Relaxed structures: P3121 BaZnO2(10-10) on Pna21 BeSiN2(100)

2 cells of BaZnO2(10-10) on 3 of BeSiN2(100), with [1-210] along [010]; the film is strained by +4.6% and −2.1% in the plane and −0.9% along its normal. The learned potential PET-MAD placed the film on the substrate, for up to three pairs of terminations. DFT then relaxed up to 6 Å on each side of the interface, with the rest of the substrate held and the rest of the film rigid, and the same atoms of each slab alone.

The interface (24 Ba, 42 Be, 84 N, 48 O, 42 Si and 24 Zn atoms), relaxed in r2SCAN+rVV10:
264
Lattice="0 5.7387 0 -14.0166 0 0 0 0 50.4" pbc="T T F"
N -13.415 2.176 6.81
N -8.743 2.176 6.81
N -4.071 2.176 6.81
N -13.388 5.062 6.785
N -8.716 5.062 6.785
N -4.043 5.062 6.785
Si -11.794 2.17 7.018
Si -7.122 2.17 7.018
Si -2.449 2.17 7.018
Be -11.843 5.041 7.007
Be -7.171 5.041 7.007
Be -2.498 5.041 7.007
Be -13.999 0.682 7.428
Be -9.326 0.682 7.428
Be -4.654 0.682 7.428
N -11.054 3.613 7.447
N -6.382 3.613 7.447
N -1.71 3.613 7.447
Si -13.967 3.678 7.485
Si -9.295 3.678 7.485
Si -4.623 3.678 7.485
N -11.091 0.734 7.579
N -6.419 0.734 7.579
N -1.747 0.734 7.579
N -13.459 3.598 9.214
N -8.786 3.598 9.214
N -4.114 3.598 9.214
N -13.411 0.715 9.295
Si -11.686 0.709 9.265
N -8.738 0.715 9.295
Si -7.014 0.709 9.265
N -4.066 0.715 9.295
Si -2.342 0.709 9.265
Be -11.714 3.599 9.325
Be -7.041 3.599 9.325
Be -2.369 3.599 9.325
Be -14.003 2.16 10.041
Be -9.33 2.16 10.041
Be -4.658 2.16 10.041
N -11.079 5.03 10.034
N -6.407 5.03 10.034
N -1.735 5.03 10.034
N -11.111 2.142 10.058
N -6.438 2.142 10.058
N -1.766 2.142 10.058
Si -13.995 5.018 10.059
Si -9.322 5.018 10.059
Si -4.65 5.018 10.059
N -13.426 2.169 11.733
Si -11.678 2.152 11.706
N -8.754 2.169 11.733
Si -7.006 2.152 11.706
N -4.082 2.169 11.733
Si -2.333 2.152 11.706
N -13.452 5.003 11.705
Be -11.679 5.02 11.717
N -8.78 5.003 11.705
Be -7.007 5.02 11.717
N -4.108 5.003 11.705
Be -2.335 5.02 11.717
Be -14.015 0.719 12.537
N -11.116 0.735 12.55
Be -9.343 0.719 12.537
N -6.444 0.735 12.55
Be -4.671 0.719 12.537
N -1.772 0.735 12.55
Si -14.014 3.587 12.549
N -11.09 3.57 12.521
Si -9.342 3.587 12.549
N -6.418 3.57 12.521
Si -4.669 3.587 12.549
N -1.746 3.57 12.521
N -13.426 0.701 14.218
Si -11.678 0.718 14.19
N -8.754 0.701 14.218
Si -7.006 0.718 14.19
N -4.082 0.701 14.218
Si -2.333 0.718 14.19
N -13.452 3.605 14.19
Be -11.679 3.588 14.202
N -8.78 3.605 14.19
Be -7.007 3.588 14.202
N -4.108 3.605 14.19
Be -2.335 3.588 14.202
N -11.116 2.134 15.034
N -6.444 2.134 15.034
N -1.772 2.134 15.034
Be -14.015 2.151 15.022
Be -9.343 2.151 15.022
Be -4.671 2.151 15.022
Si -14.014 5.021 15.034
N -11.09 5.038 15.006
Si -9.342 5.021 15.034
N -6.418 5.038 15.006
Si -4.669 5.021 15.034
N -1.746 5.038 15.006
N -13.426 2.169 16.703
Si -11.678 2.152 16.675
N -8.754 2.169 16.703
Si -7.006 2.152 16.675
N -4.082 2.169 16.703
Si -2.333 2.152 16.675
N -13.452 5.003 16.675
Be -11.679 5.02 16.687
N -8.78 5.003 16.675
Be -7.007 5.02 16.687
N -4.108 5.003 16.675
Be -2.335 5.02 16.687
Be -14.015 0.719 17.507
N -11.116 0.735 17.519
Be -9.343 0.719 17.507
N -6.444 0.735 17.519
Be -4.671 0.719 17.507
N -1.772 0.735 17.519
Si -14.014 3.587 17.519
N -11.09 3.57 17.491
Si -9.342 3.587 17.519
N -6.418 3.57 17.491
Si -4.669 3.587 17.519
N -1.746 3.57 17.491
N -13.433 0.687 19.21
Si -11.692 0.722 19.156
N -8.736 0.723 19.174
Si -6.962 0.733 19.172
N -4.081 0.701 19.21
Si -2.324 0.719 19.181
N -13.443 3.584 19.162
Be -11.684 3.578 19.161
N -8.773 3.602 19.163
Be -6.97 3.586 19.183
N -4.104 3.596 19.164
Be -2.33 3.578 19.197
Be -9.376 2.142 19.887
N -11.08 5.03 19.928
Si -9.345 5.045 19.923
N -11.118 2.143 19.991
N -1.783 2.14 20.025
N -6.448 2.153 20.016
Be -4.663 2.171 20.007
Be -0.032 2.158 19.977
N -6.403 5.035 19.956
Si -4.647 5.004 20.021
N -1.741 5.023 19.957
Si -0.017 4.982 20.002
N -8.75 5.037 21.61
Be -11.668 5.052 21.648
Si -11.666 2.091 21.689
N -8.713 2.127 21.734
Si -6.93 2.135 21.726
Si -2.32 2.13 21.744
N -13.408 2.156 21.725
N -4.085 2.204 21.748
N -13.44 4.992 21.672
Be -6.94 5.05 21.674
N -4.107 5.011 21.687
Be -2.335 5.051 21.842
Be -0.223 0.729 22.024
Si -9.442 3.583 22.105
Be -9.51 0.714 22.152
Be -4.77 0.748 22.179
N -11.063 0.688 22.398
N -11.055 3.581 22.39
N -6.459 3.611 22.437
N -6.378 0.717 22.451
N -1.713 0.733 22.491
N -1.726 3.575 22.469
Si -4.734 3.619 22.576
Si -0.029 3.569 22.556
O -13.558 3.574 24.137
O -4.427 3.773 24.172
Ba -12.749 0.315 24.443
Ba -6.218 5.597 24.867
Ba -2.104 2.985 25.224
O -4.179 1.124 25.35
O -10.961 1.737 25.463
Ba -9.168 3.319 25.607
Zn -5.207 2.692 25.709
Zn -12.46 2.986 25.755
O -7.038 2.037 26.261
O -13.854 1.764 26.396
O -11.576 4.059 27.098
O -4.545 3.689 27.248
Ba -4.053 0.602 27.735
Zn -7.765 0.954 27.744
O -8.654 4.981 27.664
Ba -11.236 0.794 27.752
Zn -0.727 0.815 27.78
O -1.65 4.886 27.806
O -9.139 2.151 28.604
Zn -3.046 3.664 28.585
Zn -10.07 3.826 28.569
O -2.067 2.037 28.684
Ba -13.68 3.556 28.901
Ba -6.588 3.568 28.892
O -6.352 0.876 29.202
O -13.361 0.919 29.29
O -10.941 4.566 30.105
O -3.932 4.566 30.105
Zn -12.387 0.122 30.726
Zn -5.378 0.122 30.726
Ba -8.897 0.492 30.73
Ba -1.888 0.492 30.73
O -13.833 4.574 31.351
O -6.825 4.574 31.351
O -11.484 0.871 32.248
O -4.475 0.871 32.248
Ba -11.202 3.499 32.499
Ba -4.194 3.499 32.499
Zn -7.712 3.68 32.797
Zn -0.704 3.68 32.797
O -8.641 2.006 32.865
O -1.633 2.006 32.865
O -9.148 4.862 33.624
O -2.14 4.862 33.624
Zn -10.05 0.805 33.694
Zn -3.041 0.805 33.694
Ba -13.55 0.637 33.981
Ba -6.542 0.637 33.981
O -13.263 3.743 34.22
O -6.255 3.743 34.22
O -10.941 1.696 35.135
O -3.932 1.696 35.135
Zn -12.387 2.992 35.756
Zn -5.378 2.992 35.756
Ba -8.897 3.361 35.76
Ba -1.888 3.361 35.76
O -13.833 1.704 36.381
O -6.825 1.704 36.381
O -11.484 3.74 37.279
O -4.475 3.74 37.279
Ba -11.202 0.63 37.529
Ba -4.194 0.63 37.529
Zn -7.712 0.81 37.828
Zn -0.704 0.81 37.828
O -8.641 4.876 37.895
O -1.633 4.876 37.895
O -9.148 1.993 38.654
O -2.14 1.993 38.654
Zn -10.063 3.671 38.749
Zn -3.055 3.671 38.749
Ba -13.525 3.508 39.056
Ba -6.516 3.508 39.056
O -13.319 0.829 39.307
O -6.311 0.829 39.307
O -10.998 4.569 40.16
O -3.99 4.569 40.16
Ba -8.824 0.464 40.667
Ba -1.816 0.464 40.667
Zn -12.426 0.169 40.898
Zn -5.418 0.169 40.898
O -13.77 4.467 41.528
O -6.762 4.467 41.528
O -11.471 0.974 42.309
O -4.463 0.974 42.309
O -8.828 2.139 42.599
O -1.819 2.139 42.599
Ba -11.386 3.519 42.579
Ba -4.377 3.519 42.579
Zn -8.042 3.828 42.741
Zn -1.034 3.828 42.741
Zn -9.84 0.774 43.378
Zn -2.832 0.774 43.378
O -9.4 4.767 43.632
O -2.392 4.767 43.632

The strained slab of P3121 BaZnO2(10-10) alone (24 Ba, 48 O and 24 Zn atoms), relaxed in r2SCAN+rVV10:
96
Lattice="0 5.7387 0 -14.0166 0 0 0 0 33.6" pbc="T T F"
Ba -13.07 0.602 7.049
Ba -6.063 0.602 7.05
O -13.572 3.997 7.481
O -6.564 3.998 7.481
O -11.052 1.691 8.018
O -4.045 1.692 8.018
Zn -12.356 3.086 8.618
Zn -5.348 3.087 8.618
Ba -8.832 3.232 8.667
Ba -1.824 3.232 8.666
O -13.865 1.597 9.228
O -6.857 1.597 9.228
O -11.514 3.746 10.215
O -4.506 3.746 10.215
Ba -11.218 0.647 10.424
Ba -4.21 0.648 10.424
Zn -7.709 0.734 10.703
Zn -0.701 0.734 10.703
O -8.627 4.8 10.751
O -1.619 4.8 10.75
O -9.13 1.968 11.482
O -2.121 1.968 11.482
Zn -10.056 3.655 11.597
Zn -3.048 3.655 11.596
Ba -13.565 3.479 11.901
Ba -6.556 3.479 11.901
O -13.295 0.855 12.152
O -6.287 0.855 12.152
O -10.932 4.552 13.043
O -3.924 4.552 13.043
Zn -12.378 0.109 13.664
Zn -5.369 0.109 13.664
Ba -8.888 0.478 13.668
Ba -1.88 0.478 13.668
O -13.825 4.56 14.289
O -6.816 4.56 14.289
O -11.475 0.857 15.187
O -4.467 0.857 15.187
Ba -11.194 3.486 15.437
Ba -4.185 3.486 15.437
Zn -7.704 3.667 15.736
Zn -0.695 3.667 15.736
O -8.633 1.993 15.803
O -1.624 1.993 15.803
Zn -10.041 0.792 16.633
Zn -3.033 0.792 16.633
O -9.139 4.848 16.562
O -2.131 4.848 16.562
Ba -13.542 0.623 16.919
Ba -6.533 0.623 16.919
O -13.255 3.73 17.159
O -6.246 3.73 17.159
O -10.932 1.683 18.074
O -3.924 1.683 18.074
Zn -12.378 2.978 18.695
Zn -5.369 2.978 18.695
Ba -8.888 3.348 18.699
Ba -1.88 3.348 18.699
O -13.825 1.691 19.32
O -6.816 1.691 19.32
O -11.475 3.727 20.217
O -4.467 3.727 20.217
Ba -11.194 0.616 20.468
Ba -4.185 0.616 20.468
Zn -7.704 0.797 20.767
Zn -0.695 0.797 20.767
O -8.633 4.862 20.834
O -1.624 4.862 20.834
O -9.139 1.979 21.593
O -2.131 1.979 21.593
Zn -10.055 3.658 21.688
Zn -3.046 3.658 21.688
Ba -13.516 3.494 21.994
Ba -6.507 3.494 21.994
O -13.31 0.815 22.246
O -6.302 0.815 22.246
O -10.99 4.555 23.099
O -3.981 4.555 23.099
Ba -8.816 0.451 23.606
Ba -1.807 0.451 23.606
Zn -12.417 0.155 23.837
Zn -5.409 0.155 23.837
O -13.761 4.453 24.466
O -6.753 4.453 24.466
O -11.462 0.96 25.248
O -4.454 0.96 25.248
O -8.819 2.126 25.537
O -1.811 2.126 25.537
Ba -11.377 3.505 25.517
Ba -4.369 3.505 25.517
Zn -8.034 3.814 25.679
Zn -1.025 3.814 25.679
Zn -9.832 0.761 26.317
Zn -2.823 0.761 26.317
O -9.392 4.753 26.57
O -2.383 4.753 26.57
